Relaxed structures from a DFT study of an adlayer of OH on Pt(111)

They can include metastable forms and reference structures, such as a clean host or a free molecule. Learned potentials proposed many of the starting structures, and made any amorphous part.

A slab (HOPt76), relaxed in rev-vdW-DF2 with the first 38 atoms held:
78
Lattice="12.1874 0 0 -6.0937 10.5546 0 0 0 22.5" pbc="T T F"
Pt 0 0 6
Pt 4.811 0.555 6
Pt 9.622 1.111 6
Pt 2.245 1.667 6
Pt 7.056 2.222 6
Pt -0.321 2.777 6
Pt 4.49 3.333 6
Pt 9.301 3.889 6
Pt 1.924 4.444 6
Pt 6.735 5 6
Pt -0.641 5.555 6
Pt 4.169 6.111 6
Pt -3.207 6.666 6
Pt 1.604 7.222 6
Pt 6.414 7.777 6
Pt -0.962 8.333 6
Pt 3.849 8.888 6
Pt -3.528 9.444 6
Pt 1.283 9.999 6
Pt 3.207 0.37 8.283
Pt 8.018 0.926 8.283
Pt 0.641 1.481 8.283
Pt 5.452 2.037 8.283
Pt 10.263 2.592 8.283
Pt 2.886 3.148 8.283
Pt 7.697 3.703 8.283
Pt 0.321 4.259 8.283
Pt 5.132 4.814 8.283
Pt -2.245 5.37 8.283
Pt 2.566 5.925 8.283
Pt 7.377 6.481 8.283
Pt 0 7.036 8.283
Pt 4.811 7.592 8.283
Pt -2.566 8.147 8.283
Pt 2.245 8.703 8.283
Pt -5.132 9.258 8.283
Pt -0.321 9.814 8.283
Pt 4.49 10.369 8.283
Pt 1.609 0.195 10.537
Pt 6.415 0.751 10.54
Pt 11.236 1.304 10.54
Pt 3.847 1.875 10.539
Pt 8.659 2.395 10.513
Pt 1.286 2.981 10.541
Pt 6.098 3.532 10.54
Pt -1.277 4.086 10.548
Pt 3.524 4.651 10.539
Pt 8.348 5.193 10.547
Pt 5.785 6.308 10.544
Pt -1.596 6.864 10.542
Pt 3.221 7.414 10.535
Pt 0.662 8.53 10.528
Pt 5.482 9.079 10.539
Pt -1.925 9.653 10.529
Pt 2.905 10.186 10.537
Pt 0.93 5.751 10.611
Pt -4.133 7.94 10.611
Pt 0.024 0.046 12.845
Pt 4.83 0.63 12.837
Pt 9.648 1.132 12.834
Pt 2.26 1.725 12.841
Pt 7.062 2.26 12.834
Pt -0.301 2.814 12.83
Pt 4.503 3.385 12.836
Pt 9.286 3.839 12.765
Pt 1.97 4.483 12.849
Pt 6.752 5.038 12.831
Pt 4.204 6.156 12.843
Pt 1.673 7.298 12.841
Pt -0.908 8.456 12.777
Pt 3.89 8.933 12.836
Pt -3.51 9.544 12.846
Pt 1.322 10.054 12.832
Pt -0.555 5.643 12.894
Pt -3.195 6.784 12.894
Pt 6.422 7.832 12.854
O -1.917 6.12 14.486
H -2.282 5.28 14.842

A slab (HOPt76), relaxed in rev-vdW-DF2 with the first 38 atoms held:
78
Lattice="12.1874 0 0 -6.0937 10.5546 0 0 0 22.5" pbc="T T F"
Pt 0 0 6
Pt 4.811 0.555 6
Pt 9.622 1.111 6
Pt 2.245 1.667 6
Pt 7.056 2.222 6
Pt -0.321 2.777 6
Pt 4.49 3.333 6
Pt 9.301 3.889 6
Pt 1.924 4.444 6
Pt 6.735 5 6
Pt -0.641 5.555 6
Pt 4.169 6.111 6
Pt -3.207 6.666 6
Pt 1.604 7.222 6
Pt 6.414 7.777 6
Pt -0.962 8.333 6
Pt 3.849 8.888 6
Pt -3.528 9.444 6
Pt 1.283 9.999 6
Pt 3.207 0.37 8.283
Pt 8.018 0.926 8.283
Pt 0.641 1.481 8.283
Pt 5.452 2.037 8.283
Pt 10.263 2.592 8.283
Pt 2.886 3.148 8.283
Pt 7.697 3.703 8.283
Pt 0.321 4.259 8.283
Pt 5.132 4.814 8.283
Pt -2.245 5.37 8.283
Pt 2.566 5.925 8.283
Pt 7.377 6.481 8.283
Pt 0 7.036 8.283
Pt 4.811 7.592 8.283
Pt -2.566 8.147 8.283
Pt 2.245 8.703 8.283
Pt -5.132 9.258 8.283
Pt -0.321 9.814 8.283
Pt 4.49 10.369 8.283
Pt 6.428 0.743 10.54
Pt 3.862 1.844 10.536
Pt 1.288 2.946 10.54
Pt 6.097 3.524 10.538
Pt -1.291 4.067 10.538
Pt 3.523 4.618 10.537
Pt 8.332 5.192 10.539
Pt 0.958 5.724 10.54
Pt 5.765 6.295 10.539
Pt -1.605 6.848 10.541
Pt -4.164 7.969 10.539
Pt 0.65 8.505 10.539
Pt -1.906 9.628 10.537
Pt 1.609 0.179 10.576
Pt 11.225 1.283 10.553
Pt 8.664 2.404 10.577
Pt 3.209 7.404 10.578
Pt 5.45 9.077 10.554
Pt 2.899 10.18 10.553
Pt 0.178 0.02 12.827
Pt 4.834 0.563 12.849
Pt 9.527 1.252 12.828
Pt -0.309 2.806 12.807
Pt 4.499 3.333 12.846
Pt 1.925 4.433 12.845
Pt -0.647 5.561 12.843
Pt 4.174 6.041 12.848
Pt -3.2 6.68 12.848
Pt 1.556 7.176 12.848
Pt 6.436 7.76 12.81
Pt -0.955 8.329 12.844
Pt 3.789 8.73 12.833
Pt 1.268 9.995 12.809
Pt 2.314 1.697 12.851
Pt 7.007 2.264 12.852
Pt 9.286 3.964 12.851
Pt 6.737 5.014 12.852
Pt -3.446 9.428 12.851
O 4.492 10.367 14.112
H 4.484 10.36 15.089

A slab (HOPt76), relaxed in rev-vdW-DF2 with the first 38 atoms held:
78
Lattice="12.1874 0 0 -6.0937 10.5546 0 0 0 22.5" pbc="T T F"
Pt 0 0 6
Pt 4.811 0.555 6
Pt 9.622 1.111 6
Pt 2.245 1.667 6
Pt 7.056 2.222 6
Pt -0.321 2.777 6
Pt 4.49 3.333 6
Pt 9.301 3.889 6
Pt 1.924 4.444 6
Pt 6.735 5 6
Pt -0.641 5.555 6
Pt 4.169 6.111 6
Pt -3.207 6.666 6
Pt 1.604 7.222 6
Pt 6.414 7.777 6
Pt -0.962 8.333 6
Pt 3.849 8.888 6
Pt -3.528 9.444 6
Pt 1.283 9.999 6
Pt 3.207 0.37 8.283
Pt 8.018 0.926 8.283
Pt 0.641 1.481 8.283
Pt 5.452 2.037 8.283
Pt 10.263 2.592 8.283
Pt 2.886 3.148 8.283
Pt 7.697 3.703 8.283
Pt 0.321 4.259 8.283
Pt 5.132 4.814 8.283
Pt -2.245 5.37 8.283
Pt 2.566 5.925 8.283
Pt 7.377 6.481 8.283
Pt 0 7.036 8.283
Pt 4.811 7.592 8.283
Pt -2.566 8.147 8.283
Pt 2.245 8.703 8.283
Pt -5.132 9.258 8.283
Pt -0.321 9.814 8.283
Pt 4.49 10.369 8.283
Pt 6.422 0.743 10.541
Pt 3.855 1.85 10.535
Pt 8.666 2.411 10.535
Pt 1.287 2.963 10.541
Pt 6.098 3.519 10.54
Pt -1.281 4.075 10.534
Pt 3.531 4.627 10.542
Pt 8.341 5.188 10.541
Pt 0.966 5.74 10.541
Pt 5.775 6.296 10.535
Pt -1.6 6.853 10.541
Pt 3.212 7.404 10.534
Pt -4.165 7.965 10.539
Pt 0.647 8.519 10.541
Pt -1.917 9.632 10.535
Pt 2.892 10.186 10.539
Pt 1.596 0.185 10.577
Pt 11.239 1.286 10.58
Pt 5.462 9.085 10.565
Pt 4.828 0.572 12.835
Pt 9.608 1.138 12.825
Pt 2.281 1.703 12.825
Pt 7.065 2.242 12.836
Pt -0.312 2.829 12.827
Pt 4.508 3.349 12.835
Pt 9.311 3.908 12.835
Pt 1.939 4.465 12.839
Pt 6.746 5.008 12.836
Pt -0.63 5.577 12.835
Pt 4.179 6.123 12.834
Pt -3.195 6.679 12.835
Pt 1.608 7.237 12.834
Pt 6.428 7.768 12.816
Pt -0.947 8.346 12.836
Pt 3.844 8.887 12.815
Pt -3.491 9.448 12.824
Pt 1.291 10.015 12.835
Pt 0.018 0.038 12.934
O 6.08 10.493 14.91
H 0.441 0.739 15.242

A slab (H3O3Pt76), relaxed in rev-vdW-DF2 with the first 38 atoms held:
82
Lattice="12.1874 0 0 -6.0937 10.5546 0 0 0 22.5" pbc="T T F"
Pt 0 0 6
Pt 4.811 0.555 6
Pt 9.622 1.111 6
Pt 2.245 1.667 6
Pt 7.056 2.222 6
Pt -0.321 2.777 6
Pt 4.49 3.333 6
Pt 9.301 3.889 6
Pt 1.924 4.444 6
Pt 6.735 5 6
Pt -0.641 5.555 6
Pt 4.169 6.111 6
Pt -3.207 6.666 6
Pt 1.604 7.222 6
Pt 6.414 7.777 6
Pt -0.962 8.333 6
Pt 3.849 8.888 6
Pt -3.528 9.444 6
Pt 1.283 9.999 6
Pt 3.207 0.37 8.283
Pt 8.018 0.926 8.283
Pt 0.641 1.481 8.283
Pt 5.452 2.037 8.283
Pt 10.263 2.592 8.283
Pt 2.886 3.148 8.283
Pt 7.697 3.703 8.283
Pt 0.321 4.259 8.283
Pt 5.132 4.814 8.283
Pt -2.245 5.37 8.283
Pt 2.566 5.925 8.283
Pt 7.377 6.481 8.283
Pt 0 7.036 8.283
Pt 4.811 7.592 8.283
Pt -2.566 8.147 8.283
Pt 2.245 8.703 8.283
Pt -5.132 9.258 8.283
Pt -0.321 9.814 8.283
Pt 4.49 10.369 8.283
Pt 1.6 0.197 10.528
Pt 6.409 0.713 10.535
Pt 11.221 1.289 10.53
Pt 8.648 2.391 10.525
Pt -1.292 4.054 10.524
Pt 8.337 5.176 10.518
Pt 0.961 5.73 10.532
Pt -1.612 6.853 10.522
Pt -4.172 7.962 10.524
Pt 5.447 9.07 10.536
Pt -1.923 9.627 10.523
Pt 2.876 10.168 10.531
Pt 3.853 1.865 10.579
Pt 1.298 2.996 10.604
Pt 6.079 3.504 10.561
Pt 3.533 4.621 10.614
Pt 5.759 6.293 10.551
Pt 3.207 7.382 10.579
Pt 0.666 8.471 10.598
Pt 4.797 0.508 12.832
Pt 9.601 1.09 12.831
Pt 2.204 1.631 12.838
Pt 7.065 2.177 12.821
Pt -0.393 2.733 12.84
Pt 9.265 3.855 12.828
Pt 6.791 4.975 12.804
Pt -0.763 5.533 12.775
Pt 4.315 6.131 12.843
Pt -3.234 6.667 12.83
Pt 6.454 7.811 12.823
Pt -1.033 8.338 12.838
Pt 3.837 8.907 12.814
Pt -3.547 9.449 12.827
Pt 1.263 9.991 12.846
Pt 6.076 10.549 12.834
Pt 4.481 3.255 12.918
Pt 1.788 4.394 12.897
Pt 1.49 7.239 12.897
O 1.706 5.83 14.398
H 2.717 5.937 14.76
O 4.528 3.415 14.924
O 4.119 6.05 14.854
H 4.41 5.12 15.088
H 5.303 2.914 15.245

A slab (H3O3Pt76), relaxed in rev-vdW-DF2 with the first 38 atoms held:
82
Lattice="12.1874 0 0 -6.0937 10.5546 0 0 0 22.5" pbc="T T F"
Pt 0 0 6
Pt 4.811 0.555 6
Pt 9.622 1.111 6
Pt 2.245 1.667 6
Pt 7.056 2.222 6
Pt -0.321 2.777 6
Pt 4.49 3.333 6
Pt 9.301 3.889 6
Pt 1.924 4.444 6
Pt 6.735 5 6
Pt -0.641 5.555 6
Pt 4.169 6.111 6
Pt -3.207 6.666 6
Pt 1.604 7.222 6
Pt 6.414 7.777 6
Pt -0.962 8.333 6
Pt 3.849 8.888 6
Pt -3.528 9.444 6
Pt 1.283 9.999 6
Pt 3.207 0.37 8.283
Pt 8.018 0.926 8.283
Pt 0.641 1.481 8.283
Pt 5.452 2.037 8.283
Pt 10.263 2.592 8.283
Pt 2.886 3.148 8.283
Pt 7.697 3.703 8.283
Pt 0.321 4.259 8.283
Pt 5.132 4.814 8.283
Pt -2.245 5.37 8.283
Pt 2.566 5.925 8.283
Pt 7.377 6.481 8.283
Pt 0 7.036 8.283
Pt 4.811 7.592 8.283
Pt -2.566 8.147 8.283
Pt 2.245 8.703 8.283
Pt -5.132 9.258 8.283
Pt -0.321 9.814 8.283
Pt 4.49 10.369 8.283
Pt 1.625 0.186 10.523
Pt 11.255 1.306 10.519
Pt 3.87 1.871 10.525
Pt 8.658 2.422 10.511
Pt 1.301 2.971 10.531
Pt 6.096 3.541 10.529
Pt -1.281 4.087 10.535
Pt 3.527 4.654 10.533
Pt 8.344 5.217 10.536
Pt 5.785 6.324 10.537
Pt 3.225 7.423 10.522
Pt 2.909 10.192 10.533
Pt 6.454 0.737 10.608
Pt 0.92 5.73 10.566
Pt -1.592 6.886 10.558
Pt -4.137 7.956 10.609
Pt 0.654 8.543 10.558
Pt 5.442 9.083 10.611
Pt -1.895 9.649 10.57
Pt 1.676 7.198 12.738
Pt 0.075 0.088 12.848
Pt 9.706 1.222 12.773
Pt 2.287 1.742 12.839
Pt 7.058 2.365 12.85
Pt -0.271 2.828 12.82
Pt 4.507 3.419 12.843
Pt 9.295 3.902 12.765
Pt 1.97 4.477 12.837
Pt 6.748 5.079 12.83
Pt 4.22 6.166 12.831
Pt -3.5 9.562 12.848
Pt 4.821 0.703 12.854
Pt -0.579 5.617 12.875
Pt -3.192 6.785 12.907
Pt 6.458 7.846 12.867
Pt -0.86 8.518 12.862
Pt 3.935 8.977 12.911
Pt 1.34 10.207 12.876
O -1.926 6.074 14.431
O 2.535 9.492 14.486
H -1.52 6.937 14.826
H 2.089 8.69 14.838
O -0.747 8.3 14.895
H -1.21 9.061 15.294

A slab (H3O3Pt76), relaxed in rev-vdW-DF2 with the first 38 atoms held:
82
Lattice="12.1874 0 0 -6.0937 10.5546 0 0 0 22.5" pbc="T T F"
Pt 0 0 6
Pt 4.811 0.555 6
Pt 9.622 1.111 6
Pt 2.245 1.667 6
Pt 7.056 2.222 6
Pt -0.321 2.777 6
Pt 4.49 3.333 6
Pt 9.301 3.889 6
Pt 1.924 4.444 6
Pt 6.735 5 6
Pt -0.641 5.555 6
Pt 4.169 6.111 6
Pt -3.207 6.666 6
Pt 1.604 7.222 6
Pt 6.414 7.777 6
Pt -0.962 8.333 6
Pt 3.849 8.888 6
Pt -3.528 9.444 6
Pt 1.283 9.999 6
Pt 3.207 0.37 8.283
Pt 8.018 0.926 8.283
Pt 0.641 1.481 8.283
Pt 5.452 2.037 8.283
Pt 10.263 2.592 8.283
Pt 2.886 3.148 8.283
Pt 7.697 3.703 8.283
Pt 0.321 4.259 8.283
Pt 5.132 4.814 8.283
Pt -2.245 5.37 8.283
Pt 2.566 5.925 8.283
Pt 7.377 6.481 8.283
Pt 0 7.036 8.283
Pt 4.811 7.592 8.283
Pt -2.566 8.147 8.283
Pt 2.245 8.703 8.283
Pt -5.132 9.258 8.283
Pt -0.321 9.814 8.283
Pt 4.49 10.369 8.283
Pt 1.579 0.183 10.524
Pt 6.401 0.712 10.542
Pt 11.215 1.285 10.527
Pt 3.832 1.845 10.533
Pt 8.657 2.392 10.506
Pt 6.075 3.501 10.543
Pt -1.303 4.062 10.52
Pt 8.325 5.178 10.524
Pt 0.954 5.732 10.536
Pt -1.625 6.871 10.522
Pt -4.179 7.963 10.519
Pt 5.431 9.058 10.533
Pt 2.867 10.164 10.529
Pt 1.277 3.008 10.593
Pt 5.747 6.281 10.553
Pt 3.196 7.367 10.578
Pt 0.657 8.467 10.602
Pt -1.915 9.665 10.601
Pt 3.536 4.596 10.655
Pt 9.58 1.075 12.833
Pt 2.111 1.629 12.792
Pt 7.095 2.192 12.761
Pt -0.439 2.731 12.841
Pt 9.245 3.859 12.829
Pt 6.752 4.956 12.818
Pt -0.794 5.534 12.773
Pt -3.271 6.656 12.834
Pt 6.414 7.792 12.819
Pt 3.8 8.883 12.811
Pt -3.618 9.419 12.838
Pt 1.234 9.987 12.841
Pt 6.019 10.531 12.838
Pt 4.699 0.497 12.897
Pt 4.377 3.32 12.877
Pt 1.736 4.391 12.924
Pt 4.28 6.117 12.88
Pt 1.46 7.235 12.904
Pt -1.066 8.316 12.858
O 1.661 5.828 14.435
O 4.649 1.926 14.497
H 5.57 2.015 14.828
H 2.628 5.933 14.804
O 4.112 6.184 14.91
H 4.61 5.423 15.265

A slab (H3O3Pt76), relaxed in rev-vdW-DF2 with the first 38 atoms held:
82
Lattice="12.1874 0 0 -6.0937 10.5546 0 0 0 22.5" pbc="T T F"
Pt 0 0 6
Pt 4.811 0.555 6
Pt 9.622 1.111 6
Pt 2.245 1.667 6
Pt 7.056 2.222 6
Pt -0.321 2.777 6
Pt 4.49 3.333 6
Pt 9.301 3.889 6
Pt 1.924 4.444 6
Pt 6.735 5 6
Pt -0.641 5.555 6
Pt 4.169 6.111 6
Pt -3.207 6.666 6
Pt 1.604 7.222 6
Pt 6.414 7.777 6
Pt -0.962 8.333 6
Pt 3.849 8.888 6
Pt -3.528 9.444 6
Pt 1.283 9.999 6
Pt 3.207 0.37 8.283
Pt 8.018 0.926 8.283
Pt 0.641 1.481 8.283
Pt 5.452 2.037 8.283
Pt 10.263 2.592 8.283
Pt 2.886 3.148 8.283
Pt 7.697 3.703 8.283
Pt 0.321 4.259 8.283
Pt 5.132 4.814 8.283
Pt -2.245 5.37 8.283
Pt 2.566 5.925 8.283
Pt 7.377 6.481 8.283
Pt 0 7.036 8.283
Pt 4.811 7.592 8.283
Pt -2.566 8.147 8.283
Pt 2.245 8.703 8.283
Pt -5.132 9.258 8.283
Pt -0.321 9.814 8.283
Pt 4.49 10.369 8.283
Pt 6.413 0.724 10.537
Pt 11.223 1.306 10.527
Pt 3.853 1.848 10.526
Pt 6.115 3.506 10.532
Pt -1.3 4.082 10.509
Pt 8.337 5.187 10.521
Pt 0.955 5.742 10.537
Pt -1.62 6.878 10.521
Pt -4.177 7.98 10.52
Pt 5.444 9.084 10.543
Pt -1.934 9.645 10.527
Pt 2.879 10.178 10.534
Pt 1.557 0.21 10.601
Pt 8.678 2.366 10.603
Pt 1.318 3.013 10.59
Pt 3.544 4.633 10.579
Pt 5.764 6.293 10.552
Pt 3.201 7.372 10.553
Pt 0.663 8.482 10.599
Pt 3.788 8.826 12.74
Pt 4.815 0.577 12.849
Pt -0.342 2.852 12.774
Pt 4.528 3.32 12.816
Pt 9.274 3.945 12.842
Pt 6.79 4.987 12.831
Pt -0.75 5.594 12.772
Pt -3.237 6.71 12.835
Pt 6.457 7.838 12.81
Pt -1.04 8.393 12.843
Pt -3.523 9.481 12.838
Pt 1.256 10.03 12.837
Pt 0.063 0.081 12.885
Pt 9.605 1.183 12.888
Pt 2.299 1.716 12.853
Pt 7.048 2.229 12.852
Pt 1.875 4.444 12.896
Pt 4.335 6.121 12.866
Pt 1.458 7.276 12.911
O 1.722 5.853 14.422
O 10.834 0.4 14.479
H 2.69 5.979 14.794
O 4.174 6.082 14.903
H 11.157 1.185 14.97
H 4.489 6.945 15.235

A slab (H6O6Pt76), relaxed in rev-vdW-DF2 with the first 38 atoms held:
88
Lattice="12.1874 0 0 -6.0937 10.5546 0 0 0 22.5" pbc="T T F"
Pt 0 0 6
Pt 4.811 0.555 6
Pt 9.622 1.111 6
Pt 2.245 1.667 6
Pt 7.056 2.222 6
Pt -0.321 2.777 6
Pt 4.49 3.333 6
Pt 9.301 3.889 6
Pt 1.924 4.444 6
Pt 6.735 5 6
Pt -0.641 5.555 6
Pt 4.169 6.111 6
Pt -3.207 6.666 6
Pt 1.604 7.222 6
Pt 6.414 7.777 6
Pt -0.962 8.333 6
Pt 3.849 8.888 6
Pt -3.528 9.444 6
Pt 1.283 9.999 6
Pt 3.207 0.37 8.283
Pt 8.018 0.926 8.283
Pt 0.641 1.481 8.283
Pt 5.452 2.037 8.283
Pt 10.263 2.592 8.283
Pt 2.886 3.148 8.283
Pt 7.697 3.703 8.283
Pt 0.321 4.259 8.283
Pt 5.132 4.814 8.283
Pt -2.245 5.37 8.283
Pt 2.566 5.925 8.283
Pt 7.377 6.481 8.283
Pt 0 7.036 8.283
Pt 4.811 7.592 8.283
Pt -2.566 8.147 8.283
Pt 2.245 8.703 8.283
Pt -5.132 9.258 8.283
Pt -0.321 9.814 8.283
Pt 4.49 10.369 8.283
Pt 1.635 0.187 10.501
Pt 11.247 1.317 10.505
Pt 3.88 1.868 10.505
Pt 8.663 2.423 10.497
Pt 1.302 2.978 10.507
Pt 6.103 3.542 10.52
Pt -1.275 4.106 10.52
Pt 3.535 4.666 10.537
Pt 8.342 5.226 10.516
Pt -1.892 9.648 10.544
Pt 6.475 0.731 10.584
Pt 0.928 5.769 10.6
Pt 5.763 6.332 10.564
Pt -1.604 6.904 10.552
Pt 3.214 7.429 10.601
Pt 0.664 8.539 10.593
Pt 5.441 9.083 10.613
Pt 2.94 10.159 10.604
Pt -4.178 7.949 10.657
Pt 0.134 0.187 12.782
Pt 4.857 0.703 12.837
Pt 9.7 1.314 12.777
Pt 2.328 1.752 12.823
Pt 7.086 2.379 12.847
Pt -0.273 2.862 12.806
Pt 4.534 3.359 12.832
Pt 9.293 3.95 12.756
Pt 1.944 4.417 12.808
Pt 6.781 5.073 12.806
Pt 4.205 6.042 12.842
Pt 1.626 7.146 12.833
Pt -3.451 9.606 12.843
Pt -0.628 5.608 12.87
Pt -3.17 6.793 12.92
Pt 6.563 7.914 12.91
Pt -0.881 8.535 12.864
Pt 1.314 10.242 12.881
Pt 3.97 9.146 13.024
O -1.928 6.093 14.453
O 5.34 8.41 14.489
O 2.484 9.643 14.454
H -1.536 6.977 14.837
O 1.728 7.284 14.833
H 4.938 7.535 14.839
H 2.134 8.706 14.782
O 4.179 6.173 14.903
O -0.926 8.383 14.892
H 2.513 6.737 15.1
H -1.511 9.087 15.232
H 4.639 5.398 15.274

A slab (H6O6Pt76), relaxed in rev-vdW-DF2 with the first 38 atoms held:
88
Lattice="12.1874 0 0 -6.0937 10.5546 0 0 0 22.5" pbc="T T F"
Pt 0 0 6
Pt 4.811 0.555 6
Pt 9.622 1.111 6
Pt 2.245 1.667 6
Pt 7.056 2.222 6
Pt -0.321 2.777 6
Pt 4.49 3.333 6
Pt 9.301 3.889 6
Pt 1.924 4.444 6
Pt 6.735 5 6
Pt -0.641 5.555 6
Pt 4.169 6.111 6
Pt -3.207 6.666 6
Pt 1.604 7.222 6
Pt 6.414 7.777 6
Pt -0.962 8.333 6
Pt 3.849 8.888 6
Pt -3.528 9.444 6
Pt 1.283 9.999 6
Pt 3.207 0.37 8.283
Pt 8.018 0.926 8.283
Pt 0.641 1.481 8.283
Pt 5.452 2.037 8.283
Pt 10.263 2.592 8.283
Pt 2.886 3.148 8.283
Pt 7.697 3.703 8.283
Pt 0.321 4.259 8.283
Pt 5.132 4.814 8.283
Pt -2.245 5.37 8.283
Pt 2.566 5.925 8.283
Pt 7.377 6.481 8.283
Pt 0 7.036 8.283
Pt 4.811 7.592 8.283
Pt -2.566 8.147 8.283
Pt 2.245 8.703 8.283
Pt -5.132 9.258 8.283
Pt -0.321 9.814 8.283
Pt 4.49 10.369 8.283
Pt 3.873 1.823 10.543
Pt 1.287 2.941 10.503
Pt 6.111 3.5 10.52
Pt 3.537 4.61 10.519
Pt 0.967 5.713 10.51
Pt 5.794 6.277 10.51
Pt 3.234 7.387 10.509
Pt 0.656 8.498 10.523
Pt 1.61 0.155 10.575
Pt 6.417 0.712 10.569
Pt 11.231 1.26 10.552
Pt 8.68 2.417 10.559
Pt -1.291 4.06 10.551
Pt 8.376 5.186 10.578
Pt -1.586 6.874 10.633
Pt -4.145 7.95 10.564
Pt 5.465 9.08 10.556
Pt -1.916 9.613 10.599
Pt 2.852 10.165 10.581
Pt 9.63 1.057 12.817
Pt 2.236 1.692 12.791
Pt 7.077 2.193 12.797
Pt -0.279 2.733 12.799
Pt 4.514 3.358 12.819
Pt 1.969 4.39 12.83
Pt 6.743 4.955 12.801
Pt -0.553 5.452 12.821
Pt 4.212 6.061 12.828
Pt 1.705 7.094 12.775
Pt 6.415 7.701 12.788
Pt 3.899 8.796 12.824
Pt 4.754 0.652 12.852
Pt 9.344 3.804 12.933
Pt -3.162 6.61 12.893
Pt -0.836 8.19 12.875
Pt -3.49 9.399 12.863
Pt 1.397 9.912 12.894
Pt 6.084 10.502 12.909
O 0.245 9.097 14.407
H -0.374 9.899 14.768
O 0.094 0.039 14.865
O 4.811 0.426 14.863
O 9.301 3.97 14.931
O -3.272 6.679 14.868
O -3.51 9.423 14.883
H -5.133 10.153 15.09
H -2.137 10.508 15.084
H -3.069 5.755 15.175
H -3.403 8.476 15.16
H 9.989 3.384 15.301

A slab (H6O6Pt76), relaxed in rev-vdW-DF2 with the first 38 atoms held:
88
Lattice="12.1874 0 0 -6.0937 10.5546 0 0 0 22.5" pbc="T T F"
Pt 0 0 6
Pt 4.811 0.555 6
Pt 9.622 1.111 6
Pt 2.245 1.667 6
Pt 7.056 2.222 6
Pt -0.321 2.777 6
Pt 4.49 3.333 6
Pt 9.301 3.889 6
Pt 1.924 4.444 6
Pt 6.735 5 6
Pt -0.641 5.555 6
Pt 4.169 6.111 6
Pt -3.207 6.666 6
Pt 1.604 7.222 6
Pt 6.414 7.777 6
Pt -0.962 8.333 6
Pt 3.849 8.888 6
Pt -3.528 9.444 6
Pt 1.283 9.999 6
Pt 3.207 0.37 8.283
Pt 8.018 0.926 8.283
Pt 0.641 1.481 8.283
Pt 5.452 2.037 8.283
Pt 10.263 2.592 8.283
Pt 2.886 3.148 8.283
Pt 7.697 3.703 8.283
Pt 0.321 4.259 8.283
Pt 5.132 4.814 8.283
Pt -2.245 5.37 8.283
Pt 2.566 5.925 8.283
Pt 7.377 6.481 8.283
Pt 0 7.036 8.283
Pt 4.811 7.592 8.283
Pt -2.566 8.147 8.283
Pt 2.245 8.703 8.283
Pt -5.132 9.258 8.283
Pt -0.321 9.814 8.283
Pt 4.49 10.369 8.283
Pt 1.604 0.192 10.52
Pt 11.221 1.322 10.498
Pt 3.841 1.848 10.528
Pt 8.649 2.394 10.52
Pt 6.084 3.507 10.519
Pt -1.269 4.101 10.54
Pt -1.572 6.855 10.544
Pt 3.242 7.406 10.517
Pt -4.167 7.962 10.514
Pt 0.63 8.529 10.536
Pt 2.884 10.16 10.517
Pt 6.407 0.706 10.573
Pt 1.25 2.986 10.631
Pt 3.523 4.619 10.562
Pt 8.363 5.124 10.58
Pt 1.004 5.765 10.596
Pt 5.827 6.318 10.579
Pt 5.446 9.067 10.588
Pt -1.96 9.608 10.645
Pt 9.6 1.077 12.729
Pt -3.192 6.649 12.747
Pt -0.005 0.104 12.753
Pt 2.271 1.657 12.834
Pt 7.047 2.239 12.829
Pt 4.535 3.31 12.848
Pt -0.607 5.615 12.822
Pt 4.242 6.065 12.806
Pt 1.66 7.19 12.777
Pt 4.786 0.615 12.867
Pt -0.279 2.831 12.885
Pt 9.29 3.908 12.883
Pt 2.029 4.421 12.941
Pt 6.748 4.935 12.856
Pt 6.462 7.67 12.895
Pt -0.974 8.4 12.906
Pt 3.986 8.901 12.875
Pt -3.52 9.447 12.89
Pt 1.229 10.102 12.881
O 2.268 8.721 14.001
O -1.674 3.226 14.461
O -4.682 8.639 14.509
H -1.331 4.096 14.856
O -0.563 5.578 14.897
H -5.267 9.351 14.851
O 1.917 4.613 14.951
H 0.369 5.246 15.093
H -0.684 7.063 15.131
O -0.801 8.104 15.054
H 2.142 3.745 15.335
H 0.05 8.504 15.322
